Relaxed structures from a DFT study of gaseous cod; name: 1,5-cyclooctadiene

They can include metastable forms and fragments. An ion may have rearranged or come apart. Learned potentials proposed many of the starting structures.

The neutral form of the molecule with SMILES C1=C\CC/C=C\CC/1 (8 C and 12 H atoms, singlet), relaxed in ωB97X-D3(BJ):
20
pbc="F F F"
C 0.618 1.595 0.561
C -0.694 1.531 0.302
C -1.434 0.579 -0.611
C -1.76 -0.77 0.05
C -0.604 -1.61 0.536
C 0.701 -1.537 0.248
C 1.419 -0.564 -0.66
C 1.76 0.769 0.025
H 0.933 2.371 1.271
H -1.33 2.244 0.842
H -2.389 1.048 -0.898
H -0.891 0.423 -1.551
H -2.365 -1.377 -0.649
H -2.42 -0.585 0.915
H -0.902 -2.404 1.233
H 1.35 -2.262 0.756
H 0.852 -0.385 -1.583
H 2.366 -1.025 -0.982
H 2.443 0.563 0.869
H 2.348 1.394 -0.674

The cation of the molecule with SMILES C1=C\CC/C=C\CC/1 (8 C and 12 H atoms, charge +1, doublet), relaxed in ωB97X-D3(BJ):
20
pbc="F F F"
C 0.719 1.325 0.725
C -0.652 1.23 0.591
C -1.384 0.676 -0.6
C -1.727 -0.798 -0.282
C -0.709 -1.355 0.678
C 0.66 -1.254 0.529
C 1.375 -0.649 -0.648
C 1.724 0.809 -0.271
H 1.097 1.821 1.628
H -1.26 1.61 1.423
H -2.304 1.252 -0.771
H -0.772 0.768 -1.508
H -1.775 -1.419 -1.194
H -2.721 -0.861 0.184
H -1.074 -1.89 1.563
H 1.28 -1.668 1.335
H 0.75 -0.702 -1.55
H 2.292 -1.217 -0.857
H 2.723 0.852 0.183
H 1.759 1.469 -1.157

The neutral form of the molecule with SMILES [CH]1/C=C\CC/C=C\C1 (8 C and 11 H atoms, doublet), relaxed in ωB97X-D3(BJ):
19
pbc="F F F"
C -1.61 -1.02 0.09
C -0.438 -1.768 0.241
C 0.93 -1.519 0.146
C 1.782 -0.332 -0.214
C 1.12 0.979 -0.647
C 0.319 1.608 0.461
C -0.978 1.362 0.659
C -1.788 0.443 -0.226
H -2.536 -1.591 0.218
H -0.647 -2.814 0.499
H 1.546 -2.399 0.37
H 2.443 -0.128 0.651
H 2.472 -0.662 -1.015
H 0.485 0.793 -1.528
H 1.913 1.671 -0.972
H 0.856 2.254 1.166
H -1.487 1.809 1.52
H -1.526 0.625 -1.285
H -2.856 0.69 -0.136

The cation of the molecule with SMILES [CH]1/C=C\CC/C=C\C1 (8 C and 11 H atoms, charge +1, singlet), relaxed in ωB97X-D3(BJ):
19
pbc="F F F"
C -1.406 0.618 -0.484
C -0.331 1.6 -0.57
C 0.841 1.571 0.093
C 1.341 0.418 0.917
C 1.445 -0.849 0.051
C 0.243 -1.428 -0.594
C -1.092 -1.178 -0.414
C -1.719 -0.253 0.633
H -2.171 0.694 -1.265
H -0.531 2.425 -1.261
H 1.523 2.414 -0.064
H 0.72 0.245 1.808
H 2.346 0.644 1.298
H 1.865 -1.676 0.658
H 2.194 -0.707 -0.75
H 0.473 -2.185 -1.356
H -1.796 -1.733 -1.04
H -1.17 -0.125 1.565
H -2.777 -0.495 0.774

The anion of the molecule with SMILES [CH]1/C=C\CC/C=C\C1 (8 C and 11 H atoms, charge -1, singlet), relaxed in ωB97X-D3(BJ):
19
pbc="F F F"
C -1.646 1.081 -0.19
C -0.457 1.739 -0.531
C 0.876 1.481 -0.213
C 1.337 0.429 0.772
C 1.51 -1.001 0.213
C 0.339 -1.592 -0.548
C -0.973 -1.326 -0.443
C -1.665 -0.303 0.439
H -2.58 1.43 -0.648
H -0.601 2.623 -1.176
H 1.643 2.148 -0.625
H 0.667 0.395 1.649
H 2.322 0.723 1.187
H 1.808 -1.698 1.029
H 2.368 -0.982 -0.483
H 0.623 -2.342 -1.301
H -1.631 -1.852 -1.151
H -1.226 -0.331 1.451
H -2.715 -0.621 0.571
